Relaxed structures from a DFT study of the Ga vacancy at the As core of the 30° Shockley partial in GaAs (F-43m)

They can include metastable forms and reference structures, such as a clean host or a free molecule. Learned potentials proposed many of the starting structures, and made any amorphous part.

The defect in the dipole's cell (As288Ga287, charge -3), relaxed in r2SCAN:
575
Lattice="21.4436 -19.6645 0.9696 20.3312 19.6645 -0.8532 0 0 16.0337" pbc="T T T"
As 12.491 9.396 -0.374
Ga 28.722 10.241 -0.279
As 17.173 6.107 -0.201
As 24.144 6.122 -0.155
Ga 19.488 6.924 -0.16
Ga 26.45 6.942 -0.204
As 19.48 9.383 -0.169
As 26.425 9.392 -0.205
Ga 14.822 10.206 -0.244
Ga 21.795 10.202 -0.158
As 14.854 12.672 -0.21
Ga 24.203 3.669 -0.103
As 21.804 12.658 -0.118
Ga 17.186 13.485 -0.133
Ga 24.116 13.481 -0.142
As 24.144 15.931 -0.062
Ga 15.059 0.321 0.048
As 17.253 15.943 -0.044
Ga 19.587 16.777 -0.014
Ga 26.858 -2.856 0.232
Ga 13.014 -2.829 0.331
As 31.643 -3.582 0.391
Ga 10.73 -6.256 0.482
Ga 31.625 -6.067 0.489
As 10.777 -3.865 0.496
As 8.396 -6.997 0.608
Ga 6.113 -2.89 0.734
Ga 34 -2.805 0.86
As 6.12 -0.428 0.901
Ga 3.9 0.438 0.99
As 41.226 -0.423 1.105
Ga 38.938 0.411 1.163
As 4.224 2.882 1.206
Ga 6.605 3.667 1.248
As 34.163 -0.362 1.28
As 6.644 6.133 1.363
Ga 34.488 3.754 1.507
As 34.526 6.195 1.538
Ga 9 6.906 1.522
As 11.409 2.754 1.621
Ga 11.329 10.245 1.603
As 32.188 3 1.675
Ga 13.711 3.626 1.743
As 13.675 6.102 1.694
Ga 29.905 7.005 1.675
As 29.891 9.441 1.7
As 9.556 -0.635 1.836
Ga 27.672 3.683 1.848
As 27.618 6.138 1.791
Ga 15.995 6.923 1.786
Ga 22.977 6.931 1.849
As 15.993 9.389 1.774
As 22.955 9.385 1.843
Ga 18.316 10.203 1.832
Ga 25.265 10.203 1.808
As 25.262 12.651 1.844
As 18.408 2.844 1.885
As 25.376 2.857 1.905
Ga 20.716 3.659 1.907
As 20.667 6.115 1.852
As 18.337 12.663 1.874
Ga 20.658 13.484 1.896
As 23.215 -0.421 2.04
As 30.042 -0.404 1.952
Ga 11.809 0.312 1.977
Ga 25.512 0.404 2.003
As 20.711 15.941 1.984
Ga 23.031 16.774 1.968
As 16.261 -0.426 2.089
Ga 18.547 0.392 2.059
As 18.731 -16.788 2.21
Ga 21.047 -15.96 2.176
As 21.042 -3.687 2.185
Ga 16.4 -2.869 2.223
Ga 23.35 -2.872 2.187
As 21.111 -13.504 2.251
Ga 16.5 -12.664 2.313
Ga 23.437 -12.69 2.258
As 16.503 -10.218 2.336
As 23.455 -10.231 2.287
Ga 18.813 -9.403 2.291
Ga 25.782 -9.419 2.327
As 18.79 -6.954 2.272
As 25.77 -6.959 2.302
Ga 21.1 -6.138 2.255
As 14.123 -3.725 2.322
As 28.052 -3.676 2.28
Ga 30.372 -2.818 2.317
Ga 14.163 -6.157 2.364
Ga 28.095 -6.134 2.372
Ga 9.568 -3.007 2.431
Ga 32.169 0.66 2.376
As 30.451 -10.269 2.47
Ga 11.876 -9.425 2.474
As 11.862 -6.991 2.502
As 32.793 -6.936 2.528
Ga 7.236 -6.195 2.627
As 7.255 -3.762 2.687
Ga 35.134 -6.152 2.752
As 35.191 -3.692 2.842
Ga 7.5 0.388 2.786
Ga 37.548 -2.89 2.939
As 2.82 -0.426 2.996
Ga 0.545 0.418 3.049
As 37.79 -0.435 3.15
Ga 35.508 0.37 3.246
As 7.794 2.817 3.259
As 35.615 2.86 3.462
Ga 10.19 3.548 3.555
As 10.164 6.05 3.569
Ga 33.378 6.998 3.565
As 12.492 9.394 3.636
Ga 31.08 3.853 3.69
As 31.048 6.266 3.683
Ga 12.49 6.909 3.673
Ga 28.737 10.233 3.727
As 14.912 2.835 3.813
As 28.837 2.866 3.84
As 17.178 6.112 3.81
Ga 19.496 6.928 3.849
Ga 26.458 6.951 3.801
As 19.484 9.387 3.839
As 26.431 9.401 3.802
Ga 14.821 10.21 3.766
As 14.845 12.678 3.801
As 21.907 2.85 3.921
Ga 17.23 3.65 3.874
Ga 24.206 3.669 3.902
As 24.153 6.124 3.851
Ga 21.8 10.207 3.851
As 21.816 12.664 3.889
Ga 17.177 13.484 3.881
Ga 24.132 13.488 3.865
As 24.185 15.945 3.942
Ga 22.053 0.398 4.036
Ga 28.91 0.385 3.976
As 17.234 15.942 3.977
Ga 19.564 16.773 4.001
As 19.766 -0.422 4.052
As 26.626 -0.419 4.051
Ga 15.049 0.384 4.07
As 22.184 -16.784 4.177
Ga 17.579 -15.962 4.232
Ga 24.521 -15.959 4.183
As 17.584 -3.696 4.218
As 24.532 -3.693 4.214
Ga 19.878 -2.872 4.184
Ga 26.846 -2.863 4.247
As 12.731 -0.446 4.171
As 17.641 -13.504 4.3
As 24.59 -13.501 4.267
Ga 19.954 -12.685 4.264
Ga 26.93 -12.695 4.324
As 19.969 -10.229 4.291
As 26.955 -10.228 4.346
Ga 22.286 -9.413 4.287
As 22.268 -6.959 4.268
Ga 17.634 -6.142 4.282
Ga 24.588 -6.147 4.29
Ga 12.954 -2.883 4.307
As 13.05 -10.235 4.444
Ga 15.354 -9.412 4.359
Ga 29.293 -9.414 4.447
As 15.334 -6.973 4.35
As 29.3 -6.935 4.401
As 31.659 -3.581 4.396
Ga 10.683 -6.133 4.503
Ga 31.63 -6.067 4.493
As 10.646 -3.668 4.525
As 8.389 -6.99 4.616
Ga 6.18 -2.903 4.735
Ga 34.04 -2.843 4.853
As 6.402 -0.439 4.851
Ga 32.254 0.654 4.86
Ga 4.089 0.412 4.957
As 41.147 -0.426 5.142
Ga 38.864 0.415 5.21
As 4.253 2.872 5.204
As 34.378 -0.428 5.276
Ga 6.615 3.666 5.259
As 6.652 6.133 5.362
Ga 34.508 3.759 5.488
As 34.534 6.199 5.549
Ga 9.001 6.912 5.538
As 32.225 2.979 5.64
Ga 11.329 10.249 5.612
As 11.381 2.774 5.691
As 13.671 6.1 5.716
Ga 29.9 7.013 5.714
As 29.891 9.447 5.722
Ga 13.72 3.625 5.791
Ga 27.664 3.688 5.827
As 27.614 6.143 5.8
Ga 15.999 6.921 5.8
As 15.993 9.387 5.782
Ga 18.318 10.202 5.841
Ga 25.268 10.202 5.819
As 30.241 -0.346 5.946
As 18.431 2.85 5.9
As 25.369 2.858 5.914
Ga 20.736 3.664 5.917
As 20.675 6.119 5.861
Ga 22.985 6.934 5.855
As 22.959 9.387 5.851
As 18.342 12.661 5.878
As 25.262 12.65 5.858
Ga 20.663 13.485 5.901
As 16.307 -0.427 6.048
Ga 18.591 0.398 6.031
Ga 25.48 0.404 6.042
As 20.721 15.942 5.981
Ga 23.042 16.78 5.964
As 23.195 -0.424 6.068
As 18.715 -16.786 6.224
Ga 21.035 -15.958 6.19
As 21.045 -3.69 6.203
Ga 16.414 -2.876 6.21
Ga 23.351 -2.874 6.2
As 21.105 -13.501 6.262
Ga 16.507 -12.665 6.322
Ga 23.429 -12.681 6.27
As 23.454 -10.223 6.296
Ga 18.817 -9.405 6.304
Ga 25.783 -9.41 6.338
As 18.793 -6.957 6.29
As 25.778 -6.949 6.309
Ga 21.102 -6.141 6.268
As 14.124 -3.712 6.297
As 28.074 -3.655 6.282
Ga 30.4 -2.78 6.314
Ga 11.647 0.368 6.251
As 16.508 -10.22 6.355
Ga 14.17 -6.156 6.355
Ga 28.105 -6.118 6.375
As 30.452 -10.266 6.477
Ga 11.881 -9.434 6.452
As 11.871 -7 6.455
As 32.789 -6.934 6.538
Ga 7.237 -6.204 6.647
Ga 9.542 -3.003 6.649
As 7.236 -3.768 6.733
Ga 35.129 -6.15 6.772
As 35.175 -3.688 6.878
As 2.872 -0.417 6.935
Ga 37.526 -2.879 6.961
Ga 0.586 0.418 7.004
Ga 7.365 0.428 6.971
As 37.703 -0.418 7.208
As 9.535 -0.611 7.272
Ga 35.41 0.448 7.337
As 7.77 2.853 7.291
As 35.598 2.906 7.483
Ga 10.182 3.581 7.641
As 10.155 6.074 7.587
Ga 33.371 7.007 7.575
As 12.493 9.403 7.644
Ga 31.082 3.737 7.677
As 31.068 6.188 7.683
Ga 12.488 6.921 7.696
Ga 28.726 10.238 7.739
As 14.942 2.843 7.836
As 28.81 2.89 7.839
As 17.189 6.126 7.822
Ga 26.453 6.943 7.813
As 19.487 9.392 7.85
As 26.428 9.394 7.813
Ga 14.826 10.21 7.776
As 14.855 12.675 7.806
Ga 28.996 0.445 7.911
As 21.908 2.85 7.938
Ga 17.248 3.668 7.886
Ga 24.209 3.671 7.915
As 24.148 6.125 7.863
Ga 19.505 6.935 7.859
Ga 21.802 10.208 7.86
As 21.81 12.663 7.899
Ga 17.187 13.486 7.884
Ga 24.123 13.484 7.877
As 26.698 -0.407 8.03
As 17.253 15.943 7.973
As 24.15 15.936 7.954
Ga 19.587 16.777 8.004
As 19.731 -0.418 8.073
Ga 15.217 0.397 8.06
Ga 22.024 0.396 8.054
As 22.195 -16.784 8.175
Ga 24.532 -15.961 8.185
As 17.567 -3.689 8.229
As 24.543 -3.684 8.223
Ga 19.865 -2.869 8.191
Ga 26.86 -2.856 8.249
As 12.969 -0.45 8.151
Ga 17.579 -15.957 8.25
As 17.641 -13.501 8.314
As 24.593 -13.502 8.267
Ga 19.955 -12.683 8.277
Ga 26.933 -12.701 8.332
As 19.973 -10.228 8.303
Ga 22.291 -9.411 8.299
As 22.276 -6.956 8.279
Ga 17.622 -6.137 8.291
Ga 24.595 -6.14 8.299
Ga 13.007 -2.905 8.322
As 26.955 -10.232 8.351
Ga 15.341 -9.403 8.366
As 15.316 -6.957 8.363
As 29.294 -6.929 8.407
As 31.643 -3.581 8.407
As 13.029 -10.211 8.46
Ga 29.288 -9.405 8.451
Ga 10.742 -6.283 8.507
Ga 31.624 -6.065 8.503
As 10.768 -3.88 8.526
As 8.4 -6.997 8.627
Ga 6.121 -2.892 8.76
Ga 33.999 -2.805 8.877
As 6.164 -0.422 8.911
Ga 3.924 0.439 9
As 41.224 -0.424 9.126
Ga 38.937 0.412 9.182
As 4.231 2.885 9.222
As 34.16 -0.361 9.298
Ga 6.607 3.674 9.301
As 6.645 6.142 9.379
Ga 34.487 3.755 9.525
As 34.526 6.196 9.558
Ga 8.99 6.945 9.551
Ga 11.331 10.256 9.622
As 11.418 2.791 9.703
As 32.187 3.001 9.693
As 13.683 6.121 9.724
Ga 29.907 7.01 9.694
As 29.894 9.448 9.721
As 9.637 -0.598 9.802
Ga 13.728 3.651 9.808
As 27.62 6.142 9.81
Ga 16.004 6.935 9.813
As 15.999 9.398 9.794
Ga 25.272 10.212 9.827
As 18.424 2.854 9.919
As 25.377 2.859 9.924
Ga 20.73 3.666 9.929
Ga 27.673 3.685 9.867
As 20.674 6.122 9.873
Ga 22.984 6.938 9.868
As 22.962 9.392 9.861
Ga 18.321 10.21 9.852
As 18.342 12.669 9.891
As 25.272 12.661 9.862
Ga 20.663 13.488 9.915
As 30.041 -0.403 9.97
Ga 25.513 0.405 10.023
As 20.717 15.944 10
Ga 23.039 16.777 9.989
As 16.288 -0.413 10.121
As 23.216 -0.419 10.062
Ga 18.569 0.402 10.074
As 18.731 -16.789 10.228
Ga 21.046 -15.96 10.195
As 21.044 -3.686 10.207
Ga 16.401 -2.862 10.229
Ga 23.352 -2.87 10.205
Ga 11.871 0.367 10.174
As 21.111 -13.504 10.27
Ga 16.5 -12.664 10.333
Ga 23.436 -12.689 10.279
As 23.455 -10.23 10.305
Ga 18.814 -9.402 10.309
Ga 25.782 -9.418 10.347
As 18.792 -6.953 10.293
As 25.771 -6.958 10.32
Ga 21.101 -6.137 10.273
As 28.052 -3.676 10.297
Ga 30.372 -2.817 10.334
As 16.505 -10.217 10.358
Ga 14.159 -6.128 10.378
Ga 28.095 -6.133 10.388
As 14.113 -3.687 10.352
Ga 32.168 0.66 10.394
As 30.447 -10.242 10.48
Ga 11.877 -9.411 10.498
As 11.863 -6.972 10.54
As 32.794 -6.929 10.543
Ga 9.588 -2.976 10.475
Ga 7.247 -6.182 10.65
As 7.273 -3.745 10.707
Ga 35.136 -6.148 10.769
Ga 7.541 0.425 10.796
As 35.192 -3.689 10.858
Ga 37.548 -2.889 10.956
As 2.843 -0.423 11.008
Ga 0.561 0.418 11.06
As 37.788 -0.434 11.168
Ga 35.507 0.371 11.263
As 7.84 2.847 11.276
As 35.615 2.86 11.479
As 10.158 6.107 11.569
Ga 33.378 7.004 11.583
Ga 10.253 3.624 11.694
Ga 31.08 3.855 11.708
As 31.049 6.269 11.701
Ga 12.488 6.931 11.705
As 12.496 9.412 11.652
Ga 28.741 10.252 11.746
As 14.909 2.836 11.849
As 17.181 6.119 11.832
Ga 26.46 6.959 11.819
As 26.436 9.41 11.821
Ga 14.824 10.22 11.786
As 14.849 12.686 11.818
As 21.908 2.853 11.945
As 28.838 2.867 11.858
Ga 17.212 3.656 11.899
Ga 24.207 3.672 11.922
As 24.155 6.128 11.87
Ga 19.496 6.933 11.869
As 19.487 9.392 11.858
Ga 21.803 10.212 11.869
As 21.821 12.669 11.906
Ga 17.18 13.489 11.898
Ga 24.137 13.496 11.885
Ga 28.909 0.385 11.995
As 17.238 15.946 11.993
As 24.197 15.951 11.959
Ga 19.568 16.775 12.017
As 19.757 -0.417 12.079
As 26.625 -0.419 12.071
Ga 14.97 0.361 12.065
Ga 22.046 0.4 12.055
As 22.188 -16.784 12.191
Ga 24.525 -15.961 12.205
As 17.571 -3.685 12.237
As 24.531 -3.692 12.234
Ga 19.866 -2.868 12.199
Ga 17.579 -15.961 12.25
As 17.642 -13.503 12.318
As 24.594 -13.502 12.284
Ga 19.955 -12.683 12.282
As 19.969 -10.227 12.31
Ga 22.287 -9.412 12.306
As 22.268 -6.957 12.287
Ga 17.627 -6.13 12.297
Ga 24.588 -6.146 12.309
Ga 26.846 -2.864 12.266
Ga 12.958 -2.713 12.323
Ga 26.935 -12.696 12.351
As 26.957 -10.228 12.364
Ga 15.351 -9.396 12.372
As 15.326 -6.955 12.365
As 29.3 -6.93 12.419
As 31.66 -3.579 12.413
As 12.664 -0.292 12.391
As 13.05 -10.228 12.464
Ga 29.292 -9.407 12.468
Ga 10.68 -6.058 12.532
Ga 31.631 -6.065 12.511
As 8.4 -6.968 12.639
As 10.661 -3.588 12.58
Ga 6.194 -2.888 12.763
Ga 34.041 -2.842 12.87
As 6.442 -0.432 12.867
Ga 32.254 0.655 12.878
Ga 4.124 0.411 12.969
As 41.155 -0.424 13.151
Ga 38.87 0.415 13.223
As 4.258 2.871 13.218
As 34.377 -0.427 13.293
Ga 6.626 3.645 13.284
As 6.662 6.122 13.378
Ga 34.509 3.76 13.504
As 11.334 2.546 13.619
As 34.535 6.2 13.564
Ga 9.008 6.922 13.56
Ga 11.329 10.253 13.631
As 32.226 2.981 13.656
As 13.661 6.076 13.725
Ga 29.9 7.019 13.73
As 29.891 9.453 13.739
Ga 13.564 3.579 13.777
Ga 27.663 3.689 13.844
As 27.614 6.145 13.817
Ga 15.976 6.914 13.816
As 15.991 9.384 13.798
Ga 25.268 10.21 13.836
As 18.417 2.847 13.919
As 25.369 2.858 13.933
Ga 20.72 3.661 13.936
As 20.671 6.118 13.878
Ga 22.981 6.935 13.873
As 22.959 9.388 13.868
Ga 18.314 10.201 13.858
As 18.342 12.661 13.895
As 25.268 12.658 13.876
Ga 20.663 13.486 13.917
As 30.241 -0.347 13.963
As 20.723 15.943 13.997
Ga 23.045 16.782 13.98
As 16.265 -0.416 14.068
As 23.188 -0.423 14.087
Ga 18.546 0.392 14.053
Ga 25.475 0.403 14.06
As 18.717 -16.786 14.24
Ga 21.038 -15.958 14.206
As 21.036 -3.686 14.219
Ga 16.379 -2.857 14.224
Ga 23.344 -2.873 14.217
As 21.107 -13.502 14.279
Ga 16.506 -12.659 14.338
Ga 23.432 -12.682 14.287
As 23.456 -10.224 14.313
Ga 18.814 -9.399 14.32
As 18.786 -6.95 14.305
As 25.779 -6.95 14.328
Ga 21.096 -6.137 14.285
As 14.094 -3.684 14.309
As 28.075 -3.656 14.301
Ga 30.4 -2.781 14.332
As 16.505 -10.213 14.367
Ga 25.785 -9.411 14.356
Ga 14.158 -6.116 14.365
Ga 28.107 -6.12 14.396
As 30.452 -10.258 14.497
Ga 11.876 -9.413 14.466
As 11.865 -6.979 14.467
As 32.79 -6.93 14.557
Ga 7.24 -6.174 14.665
Ga 9.539 -2.827 14.718
Ga 35.13 -6.147 14.789
As 7.265 -3.742 14.756
As 35.176 -3.686 14.895
As 2.878 -0.416 14.942
Ga 37.529 -2.877 14.977
Ga 7.433 0.343 15.031
Ga 0.593 0.418 15.014
As 37.707 -0.417 15.222
As 7.76 2.814 15.303
As 9.671 -0.458 15.38
Ga 35.413 0.447 15.352
As 35.599 2.906 15.499
Ga 10.198 3.523 15.5
As 10.156 6.04 15.592
Ga 33.37 7.008 15.587
Ga 31.082 3.737 15.693
As 31.068 6.188 15.697
Ga 12.475 6.91 15.691
As 14.891 2.797 15.809
Ga 28.995 0.445 15.927
As 28.81 2.89 15.855
Ga 17.188 3.641 15.889
As 12.808 -0.468 15.955
As 26.697 -0.407 16.046
As 21.901 2.848 15.952
As 19.713 -0.418 16.089
Ga 22.008 0.394 16.072
As 22.197 -16.785 16.191
Ga 24.534 -15.964 16.199
As 17.551 -3.683 16.241
As 24.541 -3.685 16.238
Ga 19.85 -2.867 16.209
Ga 17.581 -15.956 16.265
As 17.641 -13.5 16.328
As 24.597 -13.505 16.283
Ga 19.955 -12.682 16.292
Ga 26.941 -12.708 16.342
As 19.972 -10.226 16.318
Ga 22.29 -9.41 16.314
As 22.274 -6.955 16.293
Ga 17.613 -6.129 16.308
Ga 24.593 -6.14 16.315
As 26.958 -10.237 16.369
Ga 15.338 -9.397 16.379
As 15.309 -6.953 16.369
As 29.296 -6.934 16.429
As 13.027 -10.21 16.468
Ga 29.291 -9.413 16.474
